Relaxed structures from a DFT study of Co(CO)3(NO) adsorbed on α-cristobalite SiO2(101) with 2.4 OSiMe3 and 2.4 OH per nm²

They can include metastable forms and reference structures, such as a clean host or a free molecule. Learned potentials proposed many of the starting structures, and made any amorphous part.

A slab (C15CoH48NO68Si36), relaxed in r2SCAN+rVV10 with the first 40 atoms held:
169
Lattice="12.8567 0 0 -2.0524 12.6918 0 0 0 33" pbc="T T F"
H 7.08 2.814 5
H 3.353 5.987 5
H -0.375 9.16 5
H 8.755 12.333 5
H 1.73 0.184 5.474
H 10.859 3.357 5.474
H 7.132 6.53 5.474
H 3.405 9.703 5.474
O 5.86 1.102 6.332
O 2.133 4.275 6.332
O 11.262 7.448 6.332
O 7.535 10.621 6.332
Si 6.589 2.542 6.355
Si 2.862 5.715 6.355
Si -0.866 8.888 6.355
Si 8.264 12.061 6.355
Si 2.254 0.294 6.843
O 9.267 0.518 6.773
Si 11.383 3.467 6.843
O 5.539 3.691 6.773
Si 7.656 6.64 6.843
O 1.812 6.864 6.773
Si 3.929 9.813 6.843
O 10.941 10.037 6.773
O 0 2.816 6.898
O 9.129 5.989 6.898
O 5.402 9.162 6.898
O 1.675 12.335 6.898
Si 5.232 0.017 7.345
O 2.383 1.84 7.29
Si 1.505 3.19 7.345
O 11.512 5.013 7.29
Si 10.634 6.363 7.345
O 7.785 8.186 7.29
Si 6.907 9.536 7.345
O 4.058 11.358 7.29
O 7.806 2.577 7.414
O 4.078 5.75 7.414
O 0.351 8.923 7.414
O 9.48 12.096 7.414
Si 9.104 1.724 7.832
Si 5.377 4.892 7.846
Si 1.648 8.068 7.843
O 10.411 2.671 7.866
O 6.681 5.845 7.866
O 2.957 9.015 7.866
Si 10.777 11.234 7.854
O -0.773 12.188 7.865
O 5.272 0.626 8.84
O 1.549 3.801 8.845
O 10.68 7.003 8.828
O 6.912 10.143 8.852
O 8.881 1.128 9.307
O 5.181 4.296 9.332
O 1.431 7.492 9.333
O 10.577 10.642 9.345
O 9.592 5.07 10.192
Si 4.842 0.178 10.328
O 0.513 1.864 10.266
Si 1.135 3.352 10.341
Si 10.243 6.546 10.313
O 5.86 8.232 10.3
O 2.141 11.389 10.264
Si 6.498 9.716 10.356
O 11.105 0.588 10.635
Si 9.609 1.173 10.742
O 7.371 3.765 10.739
O 3.617 6.938 10.704
Si 5.859 4.323 10.798
Si 2.116 7.517 10.793
O -0.115 10.099 10.768
Si -1.625 10.667 10.826
O 3.725 1.198 10.892
O 0.015 4.357 10.929
O 9.139 7.565 10.901
O 5.403 10.732 10.98
Si 8.874 4.073 11.249
O 6.12 0.249 11.307
Si 12.561 0.885 11.276
O 9.694 2.684 11.323
O 2.408 3.414 11.333
O 11.522 6.566 11.294
Si 5.089 7.223 11.305
O 7.782 9.767 11.329
Si 1.375 10.417 11.314
O 5.906 5.831 11.392
O 2.176 9.014 11.416
O -1.557 12.177 11.409
O 8.742 0.253 11.728
Si 3.64 2.498 11.849
O 4.997 3.372 11.769
Si -0.096 5.687 11.844
O 1.258 6.568 11.767
O 10.352 9.739 11.812
Si 8.999 8.856 11.873
Si 5.325 12.09 11.861
O 8.927 4.702 12.744
O 12.465 1.518 12.764
O 5.04 7.799 12.82
O 1.369 11.07 12.803
H 12.094 2.4 12.865
H 8.429 5.508 12.911
H 1.012 11.96 12.896
H 4.532 8.594 13.006
O 3.412 1.992 13.359
O -0.316 5.264 13.379
O 8.713 8.347 13.364
O 5.155 11.791 13.432
H 7.762 2.241 13.504
H -0.055 8.317 13.541
H 11.081 7.985 13.749
H 6.095 1.877 13.949
H 3.612 5.041 13.939
H 10.01 0.554 14.152
H 6.691 6.144 14.216
C -0.806 7.931 14.239
H 6.349 9.886 14.219
C 7.13 1.831 14.294
H 0.834 3.444 14.464
H 5.09 4.238 14.47
Si 7.644 0.087 14.711
C 4.038 4.401 14.717
Si 3.189 2.747 14.831
Si -0.356 6.203 14.761
H 2.076 6.631 14.852
Si 8.01 8.134 14.85
O 2.829 9.258 14.91
C 9.489 0.059 14.975
H 0.952 1.784 15.036
H 8.204 5.62 14.998
C 7.417 6.375 15.001
O -0.95 11.722 15.008
H -0.83 8.61 15.091
C 6.552 9.265 15.09
H 7.843 11.743 15.064
H 7.232 2.494 15.158
C 1.362 2.789 15.158
H 5.649 8.687 15.297
H 10.292 5.314 15.416
C 1.323 6.269 15.555
C 2.086 9.712 15.646
H 3.998 4.954 15.658
C -0.206 11.224 15.716
H 9.74 0.6 15.893
H 1.647 5.302 15.932
C 11.278 5.364 15.88
H 6.731 9.927 15.938
H 6.883 6.276 15.952
H 9.688 9.532 16.002
H 3.596 12.117 15.973
H 3.686 0.671 16.06
H 5.069 1.765 16.138
H 11.607 4.336 16.06
C 3.982 1.718 16.158
H 1.147 3.12 16.177
H 10.104 7.823 16.174
C 9.277 8.53 16.155
C 4.665 12.134 16.189
H 1.302 6.962 16.4
H 4.969 11.119 16.445
H 11.186 5.86 16.848
Co 0.975 10.472 16.825
H 6.871 0.078 17.064
H 3.648 2.062 17.14
H 8.802 8.514 17.14
C 0.05 9.127 17.533
N 1.695 11.436 17.934
O -0.54 8.282 18.027
O 2.209 12.101 18.72

A slab (C15CoH48NO68Si36), relaxed in r2SCAN+rVV10 with the first 40 atoms held:
169
Lattice="12.8567 0 0 -2.0524 12.6918 0 0 0 33" pbc="T T F"
H 7.08 2.814 5
H 3.353 5.987 5
H -0.375 9.16 5
H 8.755 12.333 5
H 1.73 0.184 5.474
H 10.859 3.357 5.474
H 7.132 6.53 5.474
H 3.405 9.703 5.474
O 5.86 1.102 6.332
O 2.133 4.275 6.332
O 11.262 7.448 6.332
O 7.535 10.621 6.332
Si 6.589 2.542 6.355
Si 2.862 5.715 6.355
Si -0.866 8.888 6.355
Si 8.264 12.061 6.355
Si 2.254 0.294 6.843
O 9.267 0.518 6.773
Si 11.383 3.467 6.843
O 5.539 3.691 6.773
Si 7.656 6.64 6.843
O 1.812 6.864 6.773
Si 3.929 9.813 6.843
O 10.941 10.037 6.773
O 0 2.816 6.898
O 9.129 5.989 6.898
O 5.402 9.162 6.898
O 1.675 12.335 6.898
Si 5.232 0.017 7.345
O 2.383 1.84 7.29
Si 1.505 3.19 7.345
O 11.512 5.013 7.29
Si 10.634 6.363 7.345
O 7.785 8.186 7.29
Si 6.907 9.536 7.345
O 4.058 11.358 7.29
O 7.806 2.577 7.414
O 4.078 5.75 7.414
O 0.351 8.923 7.414
O 9.48 12.096 7.414
Si 9.104 1.724 7.832
Si 5.377 4.892 7.846
Si 1.648 8.068 7.843
O 10.411 2.671 7.866
O 6.681 5.845 7.866
O 2.957 9.015 7.866
Si 10.777 11.234 7.854
O -0.773 12.188 7.865
O 5.27 0.629 8.839
O 1.551 3.802 8.845
O 10.677 7.003 8.829
O 6.91 10.145 8.851
O 8.881 1.128 9.308
O 5.18 4.296 9.332
O 1.432 7.492 9.334
O 10.58 10.641 9.345
O 9.6 5.066 10.195
Si 4.851 0.175 10.328
O 0.524 1.859 10.265
Si 1.142 3.348 10.34
Si 10.249 6.543 10.315
O 5.871 8.227 10.3
O 2.154 11.384 10.265
Si 6.504 9.713 10.356
O 11.111 0.593 10.627
Si 9.613 1.171 10.741
O 7.375 3.767 10.733
O 3.623 6.941 10.698
Si 5.862 4.321 10.797
Si 2.12 7.514 10.793
O -0.107 10.103 10.766
Si -1.619 10.666 10.826
O 3.732 1.188 10.903
O 0.02 4.348 10.933
O 9.146 7.558 10.912
O 5.408 10.723 10.987
Si 8.876 4.071 11.25
O 6.135 0.249 11.299
Si 12.565 0.884 11.273
O 9.692 2.679 11.327
O 2.418 3.411 11.328
O 11.534 6.563 11.287
Si 5.094 7.222 11.305
O 7.794 9.768 11.32
Si 1.382 10.416 11.315
O 5.906 5.827 11.395
O 2.175 9.009 11.421
O -1.557 12.175 11.412
O 8.755 0.242 11.726
O 5.004 3.366 11.769
Si -0.089 5.681 11.843
O 1.268 6.558 11.765
O 10.362 9.735 11.811
Si 3.646 2.495 11.852
Si 9.006 8.856 11.875
Si 5.334 12.086 11.861
O 8.924 4.698 12.745
O 12.467 1.517 12.762
O 5.043 7.8 12.819
O 1.378 11.071 12.803
H 12.101 2.402 12.861
H 8.421 5.501 12.914
H 1.068 11.98 12.887
H 4.545 8.602 13.002
O 3.413 1.995 13.362
O -0.313 5.26 13.378
O 8.713 8.361 13.368
O 5.155 11.794 13.431
H 7.741 2.244 13.497
H -0.092 8.31 13.512
H 11.051 7.953 13.733
H 6.076 1.876 13.947
H 3.612 5.045 13.94
H 9.994 0.581 14.165
H 6.693 6.155 14.215
C -0.833 7.922 14.218
H 6.353 9.894 14.222
C 7.111 1.834 14.29
H 0.839 3.46 14.456
H 5.092 4.245 14.472
Si 7.631 0.093 14.713
C 4.04 4.407 14.718
Si 3.189 2.754 14.833
Si -0.36 6.206 14.755
H 2.067 6.668 14.841
Si 8.013 8.143 14.855
O -0.975 11.819 14.881
C 9.476 0.076 14.983
H 0.944 1.805 15.045
H 8.206 5.63 14.997
C 7.419 6.384 15.001
O 2.899 9.285 15.023
H -0.861 8.613 15.061
C 6.558 9.276 15.095
H 7.835 11.762 15.066
H 7.212 2.5 15.152
C 1.361 2.808 15.156
H 5.654 8.701 15.306
H 10.296 5.307 15.423
C 1.32 6.296 15.545
N -0.271 11.309 15.634
H 3.998 4.96 15.659
C 2.075 9.746 15.663
H 9.719 0.612 15.906
H 1.659 5.333 15.923
C 11.285 5.363 15.882
H 6.738 9.942 15.94
H 6.884 6.282 15.951
H 9.693 9.536 16.014
H 3.579 12.116 15.963
H 3.674 0.673 16.053
H 5.06 1.761 16.147
H 11.619 4.338 16.065
C 3.972 1.718 16.16
H 1.15 3.151 16.172
H 10.106 7.826 16.181
C 9.28 8.534 16.162
C 4.647 12.135 16.184
H 1.289 6.988 16.39
H 4.952 11.119 16.439
Co 0.761 10.495 16.613
H 11.194 5.862 16.849
H 6.845 0.075 17.064
H 3.634 2.054 17.143
H 8.802 8.516 17.146
C 0.04 9.16 17.541
C 1.63 11.368 17.909
O -0.453 8.307 18.122
O 2.167 11.929 18.744

A slab (C15CoH48NO68Si36), relaxed in r2SCAN+rVV10 with the first 40 atoms held:
169
Lattice="12.8567 0 0 -2.0524 12.6918 0 0 0 33" pbc="T T F"
H 7.08 2.814 5
H 3.353 5.987 5
H -0.375 9.16 5
H 8.755 12.333 5
H 1.73 0.184 5.474
H 10.859 3.357 5.474
H 7.132 6.53 5.474
H 3.405 9.703 5.474
O 5.86 1.102 6.332
O 2.133 4.275 6.332
O 11.262 7.448 6.332
O 7.535 10.621 6.332
Si 6.589 2.542 6.355
Si 2.862 5.715 6.355
Si -0.866 8.888 6.355
Si 8.264 12.061 6.355
Si 2.254 0.294 6.843
O 9.267 0.518 6.773
Si 11.383 3.467 6.843
O 5.539 3.691 6.773
Si 7.656 6.64 6.843
O 1.812 6.864 6.773
Si 3.929 9.813 6.843
O 10.941 10.037 6.773
O 0 2.816 6.898
O 9.129 5.989 6.898
O 5.402 9.162 6.898
O 1.675 12.335 6.898
Si 5.232 0.017 7.345
O 2.383 1.84 7.29
Si 1.505 3.19 7.345
O 11.512 5.013 7.29
Si 10.634 6.363 7.345
O 7.785 8.186 7.29
Si 6.907 9.536 7.345
O 4.058 11.358 7.29
O 7.806 2.577 7.414
O 4.078 5.75 7.414
O 0.351 8.923 7.414
O 9.48 12.096 7.414
Si 9.104 1.723 7.833
Si 5.377 4.892 7.846
Si 1.649 8.068 7.843
O 10.411 2.671 7.866
O 6.681 5.845 7.866
O 2.957 9.015 7.866
Si 10.777 11.235 7.854
O -0.773 12.188 7.865
O 5.272 0.624 8.841
O 1.547 3.801 8.846
O 10.677 7.003 8.828
O 6.915 10.149 8.85
O 8.883 1.127 9.308
O 5.18 4.297 9.332
O 1.433 7.491 9.332
O 10.58 10.641 9.345
O 9.602 5.063 10.195
Si 4.845 0.175 10.33
O 0.518 1.86 10.27
Si 1.138 3.35 10.342
Si 10.248 6.542 10.314
O 5.868 8.226 10.281
O 2.141 11.387 10.267
Si 6.502 9.711 10.351
O 11.108 0.589 10.637
Si 9.611 1.168 10.743
O 7.374 3.766 10.732
O 3.624 6.937 10.697
Si 5.862 4.321 10.797
Si 2.122 7.514 10.79
O -0.113 10.096 10.772
Si -1.623 10.665 10.827
O 3.731 1.195 10.897
O 0.017 4.351 10.937
O 9.143 7.556 10.908
O 5.402 10.718 10.982
Si 8.875 4.07 11.25
O 6.125 0.24 11.307
Si 12.565 0.883 11.279
O 9.689 2.677 11.329
O 2.415 3.414 11.329
O 11.532 6.566 11.287
Si 5.098 7.223 11.293
O 7.784 9.759 11.325
Si 1.377 10.412 11.317
O 5.908 5.829 11.393
O 2.18 9.01 11.415
O -1.556 12.174 11.412
O 8.746 0.239 11.725
O 5.003 3.37 11.77
Si -0.09 5.687 11.844
O 1.267 6.561 11.763
O 10.353 9.736 11.81
Si 3.644 2.499 11.851
Si 9.001 8.851 11.874
Si 5.329 12.079 11.861
O 8.923 4.698 12.744
O 12.47 1.514 12.769
O 5.053 7.816 12.804
O 1.377 11.059 12.809
H 12.103 2.397 12.873
H 8.433 5.509 12.909
H 1.027 11.951 12.91
H 4.62 8.662 12.953
O 3.413 1.998 13.361
O -0.313 5.277 13.382
O 8.712 8.348 13.366
O 5.159 11.773 13.43
H 7.758 2.224 13.511
H -0.079 8.339 13.489
H 11.068 7.982 13.742
H 6.089 1.854 13.947
H 3.677 5.04 13.97
H 10.01 0.492 14.149
C -0.807 7.952 14.21
C 7.122 1.811 14.297
H 6.723 6.133 14.256
H 6.373 9.899 14.255
H 0.866 3.492 14.452
H 5.137 4.202 14.498
Si 7.637 0.068 14.717
C 4.087 4.384 14.742
Si -0.322 6.24 14.748
Si 3.202 2.747 14.838
H 2.106 6.699 14.756
Si 8.031 8.136 14.862
O 2.938 9.347 14.88
C 9.48 0.041 14.991
H 8.256 5.625 15.007
C 7.462 6.371 15.028
H 0.943 1.84 15.056
H -0.819 8.645 15.051
C 6.556 9.243 15.105
H 7.827 11.729 15.135
H 7.217 2.472 15.163
C 1.376 2.837 15.158
O -0.999 11.847 15.214
H 5.654 8.649 15.262
H 10.35 5.362 15.494
C 1.381 6.339 15.489
N 2.161 9.735 15.632
H 4.053 4.928 15.688
C -0.218 11.266 15.811
H 9.727 0.626 15.883
H 1.73 5.383 15.871
C 11.353 5.416 15.921
H 3.674 0.64 16.021
H 6.947 6.266 15.988
H 9.7 9.568 15.987
H 6.704 9.872 15.985
H 3.583 12.092 15.97
H 11.686 4.391 16.106
C 3.967 1.684 16.153
H 5.055 1.728 16.153
H 1.17 3.193 16.171
H 10.14 7.867 16.171
C 9.303 8.562 16.152
C 4.652 12.108 16.187
H 1.375 7.046 16.323
H 4.955 11.092 16.44
Co 1.029 10.32 16.663
H 11.295 5.929 16.883
H 6.854 0.047 17.067
H 3.618 1.998 17.14
H 8.836 8.548 17.141
C 0.069 9.14 17.587
C 1.616 11.387 17.968
O -0.538 8.36 18.162
O 2.013 12.054 18.805

A slab (C15CoH48NO68Si36), relaxed in r2SCAN+rVV10 with the first 40 atoms held:
169
Lattice="12.8567 0 0 -2.0524 12.6918 0 0 0 33" pbc="T T F"
H 7.08 2.814 5
H 3.353 5.987 5
H -0.375 9.16 5
H 8.755 12.333 5
H 1.73 0.184 5.474
H 10.859 3.357 5.474
H 7.132 6.53 5.474
H 3.405 9.703 5.474
O 5.86 1.102 6.332
O 2.133 4.275 6.332
O 11.262 7.448 6.332
O 7.535 10.621 6.332
Si 6.589 2.542 6.355
Si 2.862 5.715 6.355
Si -0.866 8.888 6.355
Si 8.264 12.061 6.355
Si 2.254 0.294 6.843
O 9.267 0.518 6.773
Si 11.383 3.467 6.843
O 5.539 3.691 6.773
Si 7.656 6.64 6.843
O 1.812 6.864 6.773
Si 3.929 9.813 6.843
O 10.941 10.037 6.773
O 0 2.816 6.898
O 9.129 5.989 6.898
O 5.402 9.162 6.898
O 1.675 12.335 6.898
Si 5.232 0.017 7.345
O 2.383 1.84 7.29
Si 1.505 3.19 7.345
O 11.512 5.013 7.29
Si 10.634 6.363 7.345
O 7.785 8.186 7.29
Si 6.907 9.536 7.345
O 4.058 11.358 7.29
O 7.806 2.577 7.414
O 4.078 5.75 7.414
O 0.351 8.923 7.414
O 9.48 12.096 7.414
Si 9.103 1.724 7.836
Si 5.377 4.891 7.847
Si 1.646 8.068 7.84
O 10.412 2.669 7.865
O 6.681 5.846 7.865
O 2.957 9.014 7.866
Si 10.779 11.235 7.852
O -0.774 12.191 7.865
O 5.267 0.639 8.834
O 1.531 3.806 8.846
O 10.724 6.991 8.826
O 6.91 10.134 8.863
O 8.874 1.147 9.32
O 5.185 4.29 9.332
O 1.41 7.488 9.324
O 10.592 10.635 9.341
O 9.64 5.044 10.197
Si 4.875 0.179 10.329
O 0.542 1.86 10.289
Si 1.148 3.355 10.35
Si 10.283 6.523 10.301
O 5.875 8.229 10.316
O 2.193 11.382 10.267
Si 6.522 9.707 10.38
O 11.116 0.616 10.596
O 3.624 6.921 10.627
Si 9.617 1.183 10.749
O 7.388 3.778 10.725
Si 5.87 4.318 10.796
Si 2.128 7.504 10.766
O 9.158 7.544 10.833
O -0.076 10.121 10.758
Si -1.596 10.659 10.816
O 3.753 1.177 10.924
O 0.035 4.347 10.978
O 5.449 10.719 11.049
O 6.178 0.261 11.27
Si 12.562 0.878 11.27
O 2.445 3.423 11.306
Si 8.882 4.083 11.261
O 11.545 6.566 11.304
Si 5.074 7.206 11.281
O 7.821 9.729 11.341
Si 1.418 10.411 11.311
O 9.683 2.683 11.366
O 5.905 5.826 11.388
O 2.207 8.998 11.394
O -1.569 12.165 11.411
O 8.79 0.238 11.745
O 5.019 3.36 11.77
O 1.291 6.56 11.762
Si 9.051 8.807 11.838
O 10.398 9.701 11.789
Si 3.655 2.498 11.854
Si -0.069 5.696 11.869
Si 5.355 12.105 11.888
O 8.901 4.746 12.744
O 12.431 1.486 12.766
H 8.532 5.63 12.85
O 4.94 7.775 12.794
O 1.433 11.037 12.807
H 12.027 2.353 12.873
H 1.109 11.935 12.93
H 4.311 8.486 12.954
O 8.833 8.196 13.307
O 3.386 2.018 13.366
H 7.517 2.312 13.406
O -0.287 5.322 13.415
O 5.131 11.89 13.463
H 11.292 8.232 13.744
H 0.197 8.316 13.659
H 5.862 1.929 13.869
H 3.347 5.085 13.872
H 6.06 9.476 14.05
C 6.893 1.934 14.22
H 9.908 0.46 14.252
C -0.648 8.026 14.292
H 7.388 10.606 14.255
H 4.895 4.399 14.37
H 6.494 6.526 14.444
H 0.712 3.418 14.455
C 3.842 4.493 14.649
Si 7.476 0.242 14.734
C 6.904 9.729 14.686
Si 3.094 2.795 14.816
Si -0.446 6.246 14.796
Si 8.117 8.345 14.802
H 0.891 1.741 14.967
H 6.977 2.652 15.04
O 3.369 8.977 14.954
C 1.262 2.756 15.124
H 10.083 5.489 15.103
C 9.291 0.406 15.151
H 7.939 5.881 15.25
C 7.263 6.737 15.191
H -0.625 8.681 15.166
H 1.954 6.547 15.27
H 3.792 5.055 15.582
H 9.432 1.347 15.693
C 10.993 5.458 15.703
H 6.524 10.014 15.668
C 1.093 6.196 15.84
H 9.913 9.711 15.794
H 7.62 12.294 15.78
H 11.236 4.403 15.866
H 3.446 12.033 15.918
H 4.989 1.86 16.14
C 3.556 8.782 16.063
C 9.403 8.785 16.07
H 3.571 0.809 16.21
C 3.903 1.85 16.196
H 1.037 3.038 16.154
H 1.329 5.215 16.249
H 6.759 6.815 16.16
H 10.157 8.012 16.203
C 4.485 12.236 16.182
H 4.937 11.298 16.508
H 10.791 5.907 16.677
H 0.951 6.885 16.679
H 6.544 0.227 17.035
H 8.914 8.949 17.034
H 3.612 2.299 17.149
Co 3.762 8.54 17.819
C 3.739 6.767 18.011
C 5.476 8.917 18.113
O 3.716 5.637 18.17
O 6.566 9.178 18.331
N 2.691 9.388 18.72
O 1.94 10.002 19.339

A slab (C15CoH48NO68Si36), relaxed in r2SCAN+rVV10 with the first 40 atoms held:
169
Lattice="12.8567 0 0 -2.0524 12.6918 0 0 0 33" pbc="T T F"
H 7.08 2.814 5
H 3.353 5.987 5
H -0.375 9.16 5
H 8.755 12.333 5
H 1.73 0.184 5.474
H 10.859 3.357 5.474
H 7.132 6.53 5.474
H 3.405 9.703 5.474
O 5.86 1.102 6.332
O 2.133 4.275 6.332
O 11.262 7.448 6.332
O 7.535 10.621 6.332
Si 6.589 2.542 6.355
Si 2.862 5.715 6.355
Si -0.866 8.888 6.355
Si 8.264 12.061 6.355
Si 2.254 0.294 6.843
O 9.267 0.518 6.773
Si 11.383 3.467 6.843
O 5.539 3.691 6.773
Si 7.656 6.64 6.843
O 1.812 6.864 6.773
Si 3.929 9.813 6.843
O 10.941 10.037 6.773
O 0 2.816 6.898
O 9.129 5.989 6.898
O 5.402 9.162 6.898
O 1.675 12.335 6.898
Si 5.232 0.017 7.345
O 2.383 1.84 7.29
Si 1.505 3.19 7.345
O 11.512 5.013 7.29
Si 10.634 6.363 7.345
O 7.785 8.186 7.29
Si 6.907 9.536 7.345
O 4.058 11.358 7.29
O 7.806 2.577 7.414
O 4.078 5.75 7.414
O 0.351 8.923 7.414
O 9.48 12.096 7.414
Si 9.103 1.722 7.834
Si 5.376 4.892 7.847
Si 1.648 8.068 7.841
O 10.411 2.67 7.867
O 6.681 5.845 7.866
O 2.957 9.015 7.866
Si 10.778 11.235 7.855
O -0.773 12.189 7.865
O 5.274 0.64 8.83
O 1.542 3.807 8.845
O 10.679 6.995 8.831
O 6.929 10.143 8.853
O 8.872 1.122 9.308
O 5.179 4.3 9.336
O 1.425 7.49 9.327
O 10.582 10.652 9.351
O 9.545 5.099 10.215
O 2.076 11.431 10.238
Si 4.796 0.211 10.306
O 0.441 1.908 10.255
Si 1.094 3.386 10.339
Si 10.216 6.569 10.316
O 5.819 8.253 10.276
Si 6.478 9.726 10.349
O 11.062 0.574 10.678
O 3.595 6.936 10.721
Si 9.573 1.181 10.756
O 3.692 1.26 10.831
O 7.341 3.766 10.784
Si 5.835 4.34 10.813
Si 2.101 7.539 10.79
O -0.14 10.113 10.826
Si -1.645 10.695 10.843
O -0.011 4.414 10.915
O 9.119 7.618 10.863
O 5.376 10.764 10.928
O 6.059 0.267 11.306
Si 12.527 0.913 11.275
O 9.68 2.697 11.31
Si 8.851 4.084 11.271
O 11.476 6.597 11.319
Si 5.071 7.242 11.298
Si 1.366 10.444 11.316
O 2.35 3.431 11.354
O 5.894 5.855 11.388
O 2.186 9.05 11.374
O 7.724 9.764 11.373
O -1.573 12.215 11.409
O 8.673 0.29 11.745
Si 3.598 2.522 11.84
O 4.944 3.417 11.787
O 1.219 6.626 11.773
O 10.303 9.793 11.826
Si 5.27 12.104 11.828
Si -0.124 5.731 11.854
Si 8.975 8.871 11.881
O 12.451 1.565 12.761
O 8.932 4.678 12.775
O 5.041 7.841 12.807
O 1.43 11.085 12.805
H 12.117 2.464 12.855
H 1.116 11.986 12.936
H 8.427 5.468 12.991
H 4.609 8.688 12.953
O 3.388 1.949 13.324
O -0.323 5.301 13.388
O 8.741 8.319 13.365
O 5.052 11.748 13.388
H -0.063 8.372 13.612
H 6.239 1.866 13.84
H 7.978 2.152 13.751
H 11.085 8.047 13.914
H 6.673 6.106 14.111
H 6.428 9.861 14.174
H 3.829 4.886 14.265
C -0.773 7.968 14.34
C 7.183 1.742 14.378
H 0.925 3.471 14.454
H 9.271 11.284 14.533
H 11.835 0.272 14.559
H 2.137 6.693 14.7
O 7.131 12.418 14.744
Si 5.443 12.644 14.715
H 5.227 3.935 14.767
Si -0.285 6.226 14.785
Si 8.016 8.072 14.841
Si 3.19 2.555 14.87
C 7.35 6.334 14.938
C 4.174 4.133 14.979
H 8.117 5.561 15.01
H 0.865 1.817 15.066
C 6.631 9.288 15.077
C 1.374 2.778 15.167
H -0.73 8.614 15.22
C 9.366 12.161 15.181
H 7.137 2.337 15.29
H 5.709 8.783 15.372
C 1.445 6.324 15.461
H 10.416 5.289 15.553
C 8.035 12.63 15.663
H 3.466 0.287 15.818
H 1.821 5.372 15.831
H 6.75 6.262 15.851
H 6.9 9.991 15.867
H 3.627 11.517 15.853
H 4.934 1.249 16.043
H 4.115 4.574 15.977
C 11.43 5.346 15.958
H 10.055 11.975 16.002
C 3.846 1.285 16.052
H 11.781 4.322 16.103
H 9.707 9.343 16.126
H 1.185 3.147 16.177
H 10.057 7.615 16.207
C 9.257 8.351 16.196
C 4.606 11.884 16.173
H 1.463 7.035 16.292
H 5.17 11.036 16.558
H 11.384 5.822 16.939
H 4.457 12.59 16.987
H 3.535 1.524 17.073
H 8.737 8.297 17.157
Co 9.765 0.695 17.335
N 8.46 1.659 17.544
C 11.34 1.409 17.669
O 7.548 2.365 17.726
O 12.352 1.892 17.915
C 7.771 11.88 18.24
O 7.801 10.871 18.788
